Relaxed structures from a DFT study of the Cu vacancy at the 1/2⟨110⟩ 60° dislocation in Cu (Fm-3m)

They can include metastable forms and reference structures, such as a clean host or a free molecule. Learned potentials proposed many of the starting structures, and made any amorphous part.

The defect in the dipole's cell (Cu629), relaxed in PBEsol with the first 426 atoms held:
629
Lattice="38.3183 0 -0.6299 1.134 24.7042 0.6525 0 0 7.559" pbc="T T T"
Cu 18.339 0.992 -0.262
Cu 37.302 9.267 -0.253
Cu 22.832 0.849 -0.23
Cu 27.319 0.823 -0.156
Cu 19.851 2.97 -0.183
Cu 34.447 11.239 -0.177
Cu 31.819 0.883 -0.057
Cu 24.316 2.868 -0.147
Cu 28.772 2.868 -0.083
Cu 25.798 4.902 -0.086
Cu 21.376 4.965 -0.121
Cu 16.905 5.121 -0.135
Cu 22.924 6.986 -0.073
Cu 27.272 6.958 -0.053
Cu 31.613 7.018 -0.056
Cu 18.603 7.118 -0.092
Cu 35.933 7.139 -0.117
Cu 33.022 9.123 -0.106
Cu 30.176 11.139 -0.064
Cu 31.607 13.244 -0.091
Cu 33.232 2.956 -0.027
Cu 37.722 3.107 0.033
Cu 30.205 4.933 -0.049
Cu 34.618 5.036 -0.019
Cu 24.434 9.028 -0.037
Cu 28.729 9.04 -0.048
Cu 20.152 9.137 -0.045
Cu 25.911 11.092 -0.016
Cu 21.645 11.161 -0.004
Cu 23.115 13.19 0.03
Cu 27.36 13.18 -0.005
Cu 28.777 15.287 0.007
Cu 30.151 17.4 0.036
Cu 24.568 15.238 0.063
Cu 20.353 15.375 0.083
Cu 25.974 17.339 0.115
Cu 21.868 17.389 0.132
Cu 24.024 19.441 0.17
Cu 28.649 19.459 0.201
Cu 1.882 7.311 0.271
Cu 25.514 21.459 0.269
Cu 22.476 23.546 0.329
Cu 30.078 21.494 0.379
Cu 26.986 23.493 0.387
Cu 31.522 23.528 0.525
Cu 0.779 5.183 0.729
Cu 3.948 3.23 0.837
Cu 20.588 0.906 1.011
Cu 16.083 1.089 0.986
Cu 11.574 1.232 0.953
Cu 8.514 3.272 1.002
Cu 5.376 5.264 1.049
Cu 25.073 0.823 1.06
Cu 22.087 2.905 1.091
Cu 26.544 2.857 1.143
Cu 17.604 3.058 1.067
Cu 13.071 3.241 1.051
Cu 19.151 5.034 1.129
Cu 14.624 5.216 1.125
Cu 9.965 5.306 1.124
Cu 38.073 7.225 1.056
Cu 35.164 9.186 1.094
Cu 33.741 13.292 1.095
Cu 29.57 0.842 1.157
Cu 34.068 0.947 1.237
Cu 31.001 2.902 1.207
Cu 23.59 4.921 1.154
Cu 28.002 4.907 1.194
Cu 32.408 4.977 1.225
Cu 20.756 7.04 1.176
Cu 25.098 6.959 1.198
Cu 29.444 6.98 1.209
Cu 33.777 7.071 1.185
Cu 16.478 7.215 1.163
Cu 8.213 7.37 1.197
Cu 12.332 7.409 1.169
Cu 26.582 9.021 1.222
Cu 22.288 9.067 1.22
Cu 30.876 9.075 1.191
Cu 18.027 9.23 1.212
Cu 13.807 9.441 1.219
Cu 28.043 11.108 1.226
Cu 32.311 11.181 1.15
Cu 29.481 13.21 1.22
Cu 30.89 15.311 1.211
Cu 32.265 17.403 1.168
Cu 35.471 3.026 1.258
Cu 36.843 5.107 1.274
Cu 23.778 11.107 1.253
Cu 19.519 11.247 1.256
Cu 15.279 11.455 1.26
Cu 25.239 13.164 1.277
Cu 20.992 13.262 1.296
Cu 16.753 13.47 1.3
Cu 22.46 15.28 1.336
Cu 26.672 15.254 1.301
Cu 18.243 15.485 1.344
Cu 4.005 7.338 1.35
Cu 23.921 17.324 1.386
Cu 28.05 17.378 1.352
Cu 19.789 17.499 1.393
Cu 15.524 17.684 1.382
Cu 26.353 19.438 1.435
Cu 21.692 19.502 1.432
Cu 17.148 19.687 1.429
Cu 30.935 19.482 1.532
Cu 23.237 21.484 1.509
Cu 18.7 21.659 1.49
Cu 14.21 21.822 1.469
Cu 15.713 23.815 1.548
Cu 27.796 21.473 1.567
Cu 24.729 23.501 1.611
Cu 20.22 23.628 1.573
Cu 32.362 21.517 1.75
Cu 29.252 23.505 1.707
Cu 33.785 23.576 1.852
Cu 1.669 3.186 1.986
Cu 13.827 1.177 2.232
Cu 6.231 3.251 2.2
Cu 3.078 5.236 2.17
Cu 22.832 0.849 2.29
Cu 18.339 0.992 2.257
Cu 19.851 2.97 2.336
Cu 15.343 3.156 2.32
Cu 10.794 3.279 2.294
Cu 37.302 9.267 2.267
Cu 34.447 11.239 2.343
Cu 27.319 0.823 2.363
Cu 24.316 2.868 2.373
Cu 28.772 2.868 2.437
Cu 25.798 4.902 2.434
Cu 21.376 4.965 2.399
Cu 16.905 5.121 2.384
Cu 7.662 5.286 2.365
Cu 12.299 5.29 2.387
Cu 22.924 6.986 2.447
Cu 18.603 7.118 2.427
Cu 35.933 7.139 2.403
Cu 14.389 7.326 2.424
Cu 10.282 7.41 2.438
Cu 33.022 9.123 2.414
Cu 31.607 13.244 2.429
Cu 33.018 15.344 2.383
Cu 31.819 0.883 2.463
Cu 33.232 2.956 2.492
Cu 30.205 4.933 2.47
Cu 34.618 5.036 2.501
Cu 27.272 6.958 2.466
Cu 31.613 7.018 2.463
Cu 6.117 7.343 2.503
Cu 24.434 9.028 2.483
Cu 28.729 9.04 2.472
Cu 20.152 9.137 2.475
Cu 15.915 9.339 2.473
Cu 11.7 9.499 2.49
Cu 25.911 11.092 2.504
Cu 30.176 11.139 2.456
Cu 21.645 11.161 2.515
Cu 17.398 11.351 2.517
Cu 13.156 11.537 2.525
Cu 23.115 13.19 2.549
Cu 27.36 13.18 2.514
Cu 28.777 15.287 2.526
Cu 37.722 3.107 2.552
Cu 18.872 13.364 2.558
Cu 14.627 13.561 2.56
Cu 24.568 15.238 2.583
Cu 20.353 15.375 2.603
Cu 16.121 15.583 2.602
Cu 25.974 17.339 2.635
Cu 30.151 17.4 2.555
Cu 21.868 17.389 2.652
Cu 17.672 17.601 2.65
Cu 24.025 19.441 2.689
Cu 28.649 19.459 2.72
Cu 19.401 19.596 2.692
Cu 14.919 19.76 2.68
Cu 16.449 21.751 2.742
Cu 1.882 7.311 2.79
Cu 25.514 21.459 2.788
Cu 20.964 21.561 2.758
Cu 22.476 23.546 2.849
Cu 17.964 23.725 2.821
Cu 13.468 23.881 2.791
Cu 30.078 21.494 2.898
Cu 26.986 23.493 2.907
Cu 31.522 23.528 3.045
Cu 0.779 5.183 3.249
Cu 3.948 3.23 3.357
Cu 20.588 0.906 3.531
Cu 16.083 1.089 3.505
Cu 11.574 1.232 3.472
Cu 8.514 3.272 3.521
Cu 25.073 0.823 3.579
Cu 22.087 2.905 3.61
Cu 17.604 3.058 3.587
Cu 13.071 3.241 3.571
Cu 19.151 5.034 3.649
Cu 14.624 5.216 3.644
Cu 5.376 5.264 3.569
Cu 9.965 5.306 3.644
Cu 38.073 7.225 3.576
Cu 35.164 9.186 3.614
Cu 33.741 13.292 3.615
Cu 29.57 0.842 3.676
Cu 26.544 2.857 3.662
Cu 31.001 2.902 3.727
Cu 23.59 4.921 3.674
Cu 28.002 4.907 3.713
Cu 32.408 4.977 3.744
Cu 20.756 7.04 3.696
Cu 25.098 6.959 3.718
Cu 29.444 6.98 3.729
Cu 33.777 7.071 3.705
Cu 16.478 7.215 3.683
Cu 8.213 7.37 3.717
Cu 12.332 7.409 3.689
Cu 26.582 9.021 3.741
Cu 22.288 9.067 3.739
Cu 30.876 9.075 3.711
Cu 18.027 9.23 3.732
Cu 13.807 9.441 3.739
Cu 28.043 11.108 3.746
Cu 32.311 11.181 3.669
Cu 29.481 13.21 3.74
Cu 30.89 15.311 3.731
Cu 32.265 17.403 3.688
Cu 34.068 0.947 3.757
Cu 35.471 3.026 3.777
Cu 36.843 5.107 3.793
Cu 23.778 11.107 3.772
Cu 19.519 11.247 3.776
Cu 15.279 11.455 3.779
Cu 25.239 13.164 3.796
Cu 20.992 13.262 3.816
Cu 16.753 13.47 3.819
Cu 26.672 15.254 3.821
Cu 4.005 7.338 3.87
Cu 22.46 15.28 3.855
Cu 18.243 15.485 3.864
Cu 23.921 17.324 3.905
Cu 28.05 17.378 3.872
Cu 19.789 17.499 3.913
Cu 15.524 17.684 3.902
Cu 17.148 19.687 3.948
Cu 26.353 19.438 3.955
Cu 21.692 19.502 3.951
Cu 23.237 21.484 4.028
Cu 18.7 21.659 4.01
Cu 14.21 21.822 3.989
Cu 30.935 19.482 4.052
Cu 27.796 21.473 4.087
Cu 24.729 23.501 4.13
Cu 20.22 23.628 4.093
Cu 15.713 23.815 4.068
Cu 29.252 23.505 4.226
Cu 32.362 21.517 4.27
Cu 33.785 23.576 4.372
Cu 1.669 3.186 4.505
Cu 6.231 3.251 4.719
Cu 3.078 5.236 4.69
Cu 22.832 0.849 4.81
Cu 18.339 0.992 4.777
Cu 13.827 1.177 4.751
Cu 15.343 3.156 4.84
Cu 10.794 3.279 4.814
Cu 37.302 9.267 4.786
Cu 27.319 0.823 4.883
Cu 24.316 2.868 4.892
Cu 19.851 2.97 4.856
Cu 21.376 4.965 4.919
Cu 16.905 5.121 4.904
Cu 7.662 5.286 4.885
Cu 12.299 5.29 4.907
Cu 18.603 7.118 4.947
Cu 35.933 7.139 4.922
Cu 14.389 7.326 4.943
Cu 33.022 9.123 4.934
Cu 34.447 11.239 4.862
Cu 31.607 13.244 4.948
Cu 33.018 15.344 4.902
Cu 31.819 0.883 4.982
Cu 28.772 2.868 4.956
Cu 33.232 2.956 5.012
Cu 25.798 4.902 4.953
Cu 30.205 4.933 4.99
Cu 34.618 5.036 5.02
Cu 22.924 6.986 4.966
Cu 27.272 6.958 4.986
Cu 31.613 7.018 4.983
Cu 6.117 7.343 5.022
Cu 10.282 7.41 4.958
Cu 24.434 9.028 5.003
Cu 28.729 9.04 4.992
Cu 20.152 9.137 4.994
Cu 15.915 9.339 4.992
Cu 11.7 9.499 5.01
Cu 25.911 11.092 5.023
Cu 30.176 11.139 4.975
Cu 21.645 11.161 5.035
Cu 17.398 11.351 5.037
Cu 13.156 11.537 5.045
Cu 27.36 13.18 5.034
Cu 28.777 15.287 5.046
Cu 37.722 3.107 5.072
Cu 23.115 13.19 5.069
Cu 18.872 13.364 5.078
Cu 14.627 13.561 5.08
Cu 24.568 15.238 5.102
Cu 20.353 15.375 5.122
Cu 16.121 15.583 5.122
Cu 30.151 17.4 5.075
Cu 25.974 17.339 5.155
Cu 21.868 17.389 5.172
Cu 17.672 17.601 5.17
Cu 24.024 19.441 5.209
Cu 28.649 19.459 5.24
Cu 19.401 19.596 5.211
Cu 14.919 19.76 5.199
Cu 1.882 7.311 5.31
Cu 25.514 21.459 5.308
Cu 20.964 21.561 5.278
Cu 16.449 21.751 5.262
Cu 17.964 23.725 5.341
Cu 13.468 23.881 5.311
Cu 30.078 21.494 5.418
Cu 22.476 23.546 5.368
Cu 26.986 23.493 5.427
Cu 31.522 23.528 5.564
Cu 0.779 5.183 5.768
Cu 3.948 3.23 5.877
Cu 16.083 1.089 6.025
Cu 11.574 1.232 5.992
Cu 8.514 3.272 6.041
Cu 25.073 0.823 6.099
Cu 20.588 0.906 6.05
Cu 22.087 2.905 6.13
Cu 17.604 3.058 6.107
Cu 13.071 3.241 6.09
Cu 5.376 5.264 6.088
Cu 38.073 7.225 6.096
Cu 35.164 9.186 6.133
Cu 33.741 13.292 6.134
Cu 29.57 0.842 6.196
Cu 26.544 2.857 6.182
Cu 31.001 2.902 6.247
Cu 23.59 4.921 6.194
Cu 28.002 4.907 6.233
Cu 19.151 5.034 6.168
Cu 14.624 5.216 6.164
Cu 9.965 5.306 6.164
Cu 20.756 7.04 6.215
Cu 25.098 6.959 6.237
Cu 29.444 6.98 6.249
Cu 33.777 7.071 6.224
Cu 16.478 7.215 6.202
Cu 8.213 7.37 6.236
Cu 12.332 7.409 6.209
Cu 30.876 9.075 6.231
Cu 32.311 11.181 6.189
Cu 32.265 17.403 6.207
Cu 34.068 0.947 6.277
Cu 35.471 3.026 6.297
Cu 32.408 4.977 6.264
Cu 36.843 5.107 6.313
Cu 26.582 9.021 6.261
Cu 22.288 9.067 6.259
Cu 18.027 9.23 6.251
Cu 13.807 9.441 6.258
Cu 23.778 11.107 6.292
Cu 28.043 11.108 6.265
Cu 19.519 11.247 6.296
Cu 15.279 11.455 6.299
Cu 25.239 13.164 6.316
Cu 29.481 13.21 6.259
Cu 20.992 13.262 6.335
Cu 16.753 13.47 6.339
Cu 26.672 15.254 6.34
Cu 30.89 15.311 6.251
Cu 4.005 7.338 6.389
Cu 22.46 15.28 6.375
Cu 18.243 15.485 6.384
Cu 23.921 17.324 6.425
Cu 28.05 17.378 6.392
Cu 19.789 17.499 6.433
Cu 15.524 17.684 6.422
Cu 26.353 19.438 6.475
Cu 21.692 19.502 6.471
Cu 17.148 19.687 6.468
Cu 23.237 21.484 6.548
Cu 18.7 21.659 6.53
Cu 14.21 21.822 6.509
Cu 30.935 19.482 6.572
Cu 27.796 21.473 6.606
Cu 24.729 23.501 6.65
Cu 20.22 23.628 6.614
Cu 15.713 23.815 6.588
Cu 29.252 23.505 6.746
Cu 32.362 21.517 6.789
Cu 33.785 23.576 6.892
Cu 1.669 3.186 7.025
Cu 6.231 3.251 7.239
Cu 3.078 5.236 7.209
Cu 13.827 1.177 7.271
Cu 10.794 3.279 7.334
Cu 15.343 3.156 7.359
Cu 7.662 5.286 7.405
Cu 12.299 5.29 7.426
Cu 33.018 15.344 7.422
Cu 6.117 7.343 7.542
Cu 14.389 7.326 7.463
Cu 10.282 7.41 7.478
Cu 15.915 9.339 7.512
Cu 11.7 9.499 7.53
Cu 17.398 11.351 7.556
Cu 13.156 11.537 7.565
Cu 18.872 13.364 7.599
Cu 14.627 13.561 7.599
Cu 16.121 15.583 7.641
Cu 17.672 17.601 7.689
Cu 19.401 19.596 7.732
Cu 14.919 19.76 7.72
Cu 20.964 21.561 7.798
Cu 16.449 21.751 7.781
Cu 13.468 23.881 7.83
Cu 17.964 23.725 7.86
Cu 36.322 1.025 0.006
Cu 33.241 19.514 0.435
Cu 34.64 21.571 0.589
Cu 36.045 23.649 0.635
Cu 2.519 1.176 0.719
Cu 37.779 19.651 0.663
Cu 39.151 21.728 0.674
Cu 36.528 17.538 0.844
Cu 7.053 1.237 0.867
Cu 38.013 13.448 0.906
Cu 36.583 11.315 0.997
Cu 35.158 15.409 1.004
Cu 5.379 9.438 1.331
Cu 9.594 9.494 1.25
Cu 6.788 11.547 1.329
Cu 11.03 11.575 1.277
Cu 8.228 13.643 1.326
Cu 12.495 13.625 1.303
Cu 9.689 15.72 1.334
Cu 13.985 15.659 1.338
Cu 3.895 19.755 1.343
Cu 2.237 23.803 1.326
Cu 2.534 11.465 1.441
Cu 3.963 13.584 1.395
Cu 1.122 15.576 1.446
Cu 5.385 15.709 1.376
Cu 2.543 17.682 1.384
Cu 6.804 17.769 1.362
Cu 11.176 17.777 1.361
Cu 8.274 19.831 1.369
Cu 12.699 19.81 1.407
Cu 5.296 21.837 1.357
Cu 9.748 21.879 1.421
Cu 6.731 23.9 1.412
Cu 1.12 9.352 1.523
Cu 11.225 23.912 1.505
Cu 0.262 1.106 1.929
Cu 35.531 19.574 1.855
Cu 36.902 21.651 1.903
Cu 38.302 23.731 1.926
Cu 38.68 17.621 2.03
Cu 4.783 1.216 2.052
Cu 9.317 1.246 2.181
Cu 38.716 11.397 2.161
Cu 37.298 15.497 2.155
Cu 34.393 17.447 2.242
Cu 35.878 13.365 2.261
Cu 36.322 1.025 2.526
Cu 7.489 9.464 2.541
Cu 4.665 11.514 2.634
Cu 8.909 11.569 2.557
Cu 6.094 13.627 2.613
Cu 10.36 13.65 2.57
Cu 7.535 15.714 2.602
Cu 11.84 15.706 2.594
Cu 13.355 17.744 2.632
Cu 8.993 17.782 2.612
Cu 1.689 19.711 2.579
Cu 6.064 19.79 2.607
Cu 10.484 19.833 2.647
Cu 3.07 21.786 2.588
Cu 7.52 21.871 2.647
Cu 4.483 23.862 2.623
Cu 3.256 9.409 2.668
Cu 1.828 13.518 2.714
Cu 3.266 15.65 2.651
Cu 11.977 21.864 2.709
Cu 8.98 23.916 2.725
Cu 33.24 19.514 2.955
Cu 34.64 21.571 3.109
Cu 2.519 1.176 3.237
Cu 37.779 19.65 3.182
Cu 39.151 21.727 3.194
Cu 36.045 23.649 3.155
Cu 7.053 1.237 3.387
Cu 38.013 13.448 3.426
Cu 36.527 17.538 3.363
Cu 36.583 11.315 3.516
Cu 35.158 15.409 3.523
Cu 5.379 9.438 3.849
Cu 9.594 9.495 3.77
Cu 6.788 11.547 3.848
Cu 11.031 11.575 3.797
Cu 8.227 13.643 3.846
Cu 12.495 13.625 3.823
Cu 3.895 19.746 3.838
Cu 2.237 23.803 3.845
Cu 3.963 13.583 3.912
Cu 5.388 15.703 3.869
Cu 9.69 15.72 3.854
Cu 13.985 15.659 3.858
Cu 2.533 17.68 3.872
Cu 6.802 17.767 3.851
Cu 11.176 17.777 3.88
Cu 8.273 19.83 3.884
Cu 12.699 19.81 3.925
Cu 5.295 21.836 3.873
Cu 9.747 21.878 3.941
Cu 6.73 23.9 3.932
Cu 1.12 9.352 4.043
Cu 2.534 11.465 3.961
Cu 1.121 15.575 3.962
Cu 11.225 23.911 4.025
Cu 0.261 1.107 4.449
Cu 35.532 19.574 4.375
Cu 36.902 21.651 4.424
Cu 38.302 23.73 4.446
Cu 4.784 1.217 4.571
Cu 38.674 17.617 4.551
Cu 9.318 1.248 4.7
Cu 38.716 11.396 4.681
Cu 37.296 15.495 4.673
Cu 35.877 13.364 4.78
Cu 34.394 17.447 4.762
Cu 36.322 1.026 5.046
Cu 7.489 9.464 5.06
Cu 8.909 11.569 5.077
Cu 6.093 13.62 5.134
Cu 10.36 13.65 5.091
Cu 7.534 15.716 5.118
Cu 11.839 15.706 5.115
Cu 4.668 17.734 5.104
Cu 8.998 17.785 5.131
Cu 1.69 19.71 5.095
Cu 6.081 19.81 5.122
Cu 3.071 21.791 5.108
Cu 4.484 23.865 5.141
Cu 3.256 9.408 5.188
Cu 4.664 11.512 5.153
Cu 1.828 13.518 5.234
Cu 3.258 15.636 5.164
Cu 13.355 17.744 5.152
Cu 10.487 19.835 5.165
Cu 7.523 21.875 5.167
Cu 11.978 21.864 5.229
Cu 8.982 23.918 5.244
Cu 33.239 19.514 5.474
Cu 34.639 21.571 5.629
Cu 37.784 19.648 5.702
Cu 39.155 21.725 5.713
Cu 36.045 23.649 5.675
Cu 2.52 1.175 5.757
Cu 7.054 1.239 5.907
Cu 38.01 13.445 5.946
Cu 36.527 17.538 5.884
Cu 36.582 11.314 6.036
Cu 35.159 15.409 6.043
Cu 9.595 9.493 6.29
Cu 11.031 11.575 6.316
Cu 12.495 13.624 6.342
Cu 5.379 9.439 6.369
Cu 6.788 11.544 6.368
Cu 3.96 13.575 6.434
Cu 8.224 13.647 6.366
Cu 5.39 15.688 6.401
Cu 9.685 15.723 6.374
Cu 13.986 15.659 6.378
Cu 2.518 17.679 6.406
Cu 6.824 17.773 6.386
Cu 11.179 17.778 6.4
Cu 3.893 19.766 6.371
Cu 8.284 19.839 6.406
Cu 12.698 19.811 6.445
Cu 5.3 21.847 6.394
Cu 2.236 23.806 6.364
Cu 2.533 11.461 6.481
Cu 1.116 15.568 6.483
Cu 9.753 21.883 6.461
Cu 6.734 23.905 6.451
Cu 11.227 23.913 6.545
Cu 1.12 9.351 6.563
Cu 35.532 19.575 6.893
Cu 36.903 21.651 6.942
Cu 0.262 1.107 6.969
Cu 38.302 23.73 6.964
Cu 4.784 1.217 7.091
Cu 38.678 17.618 7.071
Cu 9.318 1.248 7.22
Cu 38.716 11.396 7.2
Cu 37.297 15.495 7.196
Cu 35.877 13.364 7.301
Cu 34.394 17.447 7.282
Cu 7.489 9.464 7.581
Cu 8.909 11.569 7.595
Cu 10.36 13.65 7.609
Cu 7.532 15.717 7.647
Cu 11.839 15.706 7.633
Cu 1.69 19.712 7.622
Cu 3.071 21.793 7.625
Cu 3.256 9.407 7.708
Cu 4.664 11.512 7.675
Cu 6.093 13.621 7.653
Cu 3.257 15.637 7.696
Cu 4.669 17.736 7.675
Cu 13.355 17.744 7.672
Cu 8.998 17.786 7.651
Cu 6.082 19.811 7.654
Cu 10.486 19.835 7.688
Cu 7.524 21.876 7.686
Cu 11.978 21.865 7.749
Cu 4.485 23.865 7.663
Cu 1.828 13.518 7.753
Cu 8.983 23.919 7.764

The defect in the perfect supercell (Cu242), relaxed in PBEsol with the first 36 atoms held:
242
Lattice="19.6389 0 1.2598 10.9105 18.5157 1.2598 0 0 7.559" pbc="T T T"
Cu 6.546 6.172 1.26
Cu 8.001 8.229 1.26
Cu 7.274 4.115 2.52
Cu 8.728 6.172 2.52
Cu 5.819 8.229 2.52
Cu 10.183 8.229 2.52
Cu 16.002 10.287 2.52
Cu 20.366 10.287 2.52
Cu 17.457 12.344 2.52
Cu 18.912 14.401 2.52
Cu 6.546 6.172 3.78
Cu 8.001 8.229 3.78
Cu 18.184 10.287 3.78
Cu 19.639 12.344 3.78
Cu 7.274 4.115 5.039
Cu 8.728 6.172 5.039
Cu 5.819 8.229 5.039
Cu 10.183 8.229 5.039
Cu 16.002 10.287 5.039
Cu 20.366 10.287 5.039
Cu 17.457 12.344 5.039
Cu 18.912 14.401 5.039
Cu 6.546 6.172 6.299
Cu 8.001 8.229 6.299
Cu 18.184 10.287 6.299
Cu 19.639 12.344 6.299
Cu 7.274 4.115 7.559
Cu 8.728 6.172 7.559
Cu 5.819 8.229 7.559
Cu 10.183 8.229 7.559
Cu 16.002 10.287 7.559
Cu 20.366 10.287 7.559
Cu 17.457 12.344 7.559
Cu 18.912 14.401 7.559
Cu 18.184 10.287 8.819
Cu 19.639 12.344 8.819
Cu 2.171 0.003 1.259
Cu 6.544 0 1.26
Cu 10.916 -0.001 1.26
Cu 19.625 0.006 1.26
Cu 16.738 2.046 1.26
Cu 3.631 2.057 1.261
Cu 7.999 2.057 1.26
Cu 12.375 2.053 1.26
Cu 5.091 4.114 1.26
Cu 9.456 4.114 1.26
Cu 13.826 4.106 1.26
Cu 10.911 6.172 1.26
Cu 15.276 6.167 1.26
Cu 12.365 8.231 1.26
Cu 9.455 10.29 1.26
Cu 13.82 10.285 1.26
Cu 10.909 12.349 1.26
Cu 12.359 14.41 1.261
Cu 4.356 0 2.519
Cu 8.73 0 2.521
Cu 17.456 0 2.547
Cu 14.56 2.047 2.523
Cu 1.442 2.053 2.522
Cu 5.815 2.057 2.52
Cu 10.186 2.056 2.518
Cu 18.908 2.053 2.526
Cu 2.905 4.112 2.52
Cu 11.64 4.113 2.518
Cu 16.007 4.106 2.519
Cu 20.366 4.114 2.519
Cu 4.363 6.17 2.52
Cu 13.094 6.169 2.519
Cu 17.458 6.166 2.521
Cu 21.821 6.173 2.52
Cu 14.548 8.226 2.52
Cu 18.911 8.228 2.52
Cu 23.275 8.229 2.52
Cu 7.274 10.288 2.52
Cu 11.637 10.29 2.521
Cu 24.731 10.286 2.52
Cu 13.091 12.347 2.519
Cu 21.821 12.344 2.52
Cu 26.185 12.343 2.519
Cu 8.728 12.35 2.521
Cu 10.178 14.411 2.52
Cu 14.545 14.404 2.519
Cu 23.275 14.4 2.52
Cu 27.636 14.405 2.52
Cu 11.624 16.47 2.524
Cu 16 16.459 2.519
Cu 20.37 16.459 2.521
Cu 24.734 16.455 2.521
Cu 29.085 16.47 2.52
Cu 26.198 18.509 2.521
Cu 2.166 -0.001 3.779
Cu 6.543 0 3.78
Cu 10.918 0 3.78
Cu 19.608 0.003 3.792
Cu 16.741 2.029 3.792
Cu 3.628 2.055 3.78
Cu 8.001 2.057 3.779
Cu 12.37 2.056 3.779
Cu 5.089 4.113 3.78
Cu 9.457 4.113 3.78
Cu 13.822 4.109 3.779
Cu 18.184 4.101 3.782
Cu 10.911 6.171 3.78
Cu 15.276 6.163 3.78
Cu 19.637 6.167 3.78
Cu 12.366 8.229 3.779
Cu 16.729 8.226 3.78
Cu 21.092 8.228 3.78
Cu 9.456 10.29 3.78
Cu 13.819 10.287 3.779
Cu 22.548 10.286 3.78
Cu 15.274 12.345 3.779
Cu 24.003 12.343 3.78
Cu 10.908 12.353 3.78
Cu 12.362 14.407 3.78
Cu 16.729 14.403 3.78
Cu 21.095 14.402 3.78
Cu 25.459 14.401 3.779
Cu 13.815 16.46 3.779
Cu 18.185 16.459 3.78
Cu 22.554 16.459 3.781
Cu 26.917 16.463 3.786
Cu 24.013 18.514 3.78
Cu 4.356 0 5.039
Cu 8.731 0 5.04
Cu 13.108 0.001 5.04
Cu 14.559 2.047 5.039
Cu 18.893 2.031 5.039
Cu 1.441 2.053 5.038
Cu 5.816 2.057 5.038
Cu 10.185 2.056 5.04
Cu 2.905 4.112 5.039
Cu 11.64 4.113 5.04
Cu 16.006 4.098 5.04
Cu 20.363 4.11 5.039
Cu 4.363 6.171 5.039
Cu 13.094 6.169 5.04
Cu 17.456 6.163 5.039
Cu 21.819 6.17 5.039
Cu 14.548 8.226 5.039
Cu 18.91 8.226 5.039
Cu 23.275 8.229 5.04
Cu 7.275 10.29 5.04
Cu 11.637 10.29 5.04
Cu 24.732 10.289 5.04
Cu 13.091 12.347 5.039
Cu 21.822 12.345 5.04
Cu 26.188 12.349 5.04
Cu 8.729 12.353 5.04
Cu 10.179 14.418 5.04
Cu 14.545 14.403 5.04
Cu 23.28 14.404 5.04
Cu 27.641 14.415 5.042
Cu 11.626 16.469 5.04
Cu 16 16.46 5.04
Cu 20.369 16.459 5.04
Cu 24.743 16.463 5.042
Cu 29.082 16.488 5.053
Cu 26.215 18.513 5.053
Cu 2.171 0.002 6.3
Cu 6.544 0 6.298
Cu 10.918 0 6.3
Cu 19.608 0.003 6.286
Cu 16.741 2.028 6.286
Cu 3.631 2.057 6.298
Cu 8 2.057 6.299
Cu 12.37 2.056 6.3
Cu 5.09 4.114 6.299
Cu 9.457 4.113 6.299
Cu 13.823 4.109 6.3
Cu 18.183 4.101 6.297
Cu 10.911 6.171 6.3
Cu 15.277 6.163 6.299
Cu 19.636 6.167 6.299
Cu 12.365 8.229 6.3
Cu 16.729 8.226 6.299
Cu 21.092 8.227 6.299
Cu 9.456 10.29 6.299
Cu 13.819 10.287 6.3
Cu 22.548 10.287 6.299
Cu 15.274 12.345 6.299
Cu 24.005 12.345 6.299
Cu 10.909 12.353 6.299
Cu 12.363 14.407 6.3
Cu 16.729 14.402 6.299
Cu 21.096 14.403 6.299
Cu 25.461 14.406 6.3
Cu 13.815 16.46 6.3
Cu 18.184 16.459 6.3
Cu 22.557 16.461 6.299
Cu 26.93 16.485 6.3
Cu 17.456 0 7.532
Cu 29.083 16.487 7.548
Cu 26.215 18.513 7.547
Cu 4.359 0.001 7.559
Cu 8.73 0 7.559
Cu 14.561 2.046 7.556
Cu 1.451 2.061 7.559
Cu 5.815 2.057 7.558
Cu 10.185 2.057 7.56
Cu 18.907 2.053 7.553
Cu 2.91 4.116 7.559
Cu 11.64 4.112 7.56
Cu 16.007 4.105 7.56
Cu 20.365 4.115 7.56
Cu 4.364 6.172 7.559
Cu 13.094 6.169 7.56
Cu 17.457 6.166 7.558
Cu 21.821 6.173 7.559
Cu 14.548 8.226 7.558
Cu 18.911 8.228 7.559
Cu 23.276 8.23 7.559
Cu 7.274 10.288 7.559
Cu 11.637 10.29 7.559
Cu 24.732 10.288 7.559
Cu 8.727 12.35 7.558
Cu 13.091 12.347 7.56
Cu 21.822 12.345 7.559
Cu 26.187 12.349 7.559
Cu 10.178 14.41 7.561
Cu 14.545 14.403 7.561
Cu 23.28 14.404 7.559
Cu 27.64 14.415 7.558
Cu 11.624 16.469 7.556
Cu 15.999 16.459 7.561
Cu 20.37 16.459 7.559
Cu 24.742 16.463 7.558
Cu 18.188 4.112 8.819
Cu 19.639 6.173 8.819
Cu 16.73 8.226 8.819
Cu 21.093 8.23 8.819
Cu 22.548 10.287 8.819
Cu 15.274 12.344 8.819
Cu 24.003 12.343 8.819
Cu 16.73 14.402 8.819
Cu 21.095 14.402 8.819
Cu 25.458 14.401 8.82
Cu 13.81 16.463 8.82
Cu 18.186 16.459 8.819
Cu 22.554 16.459 8.818
Cu 26.915 16.463 8.813
Cu 24.013 18.513 8.82
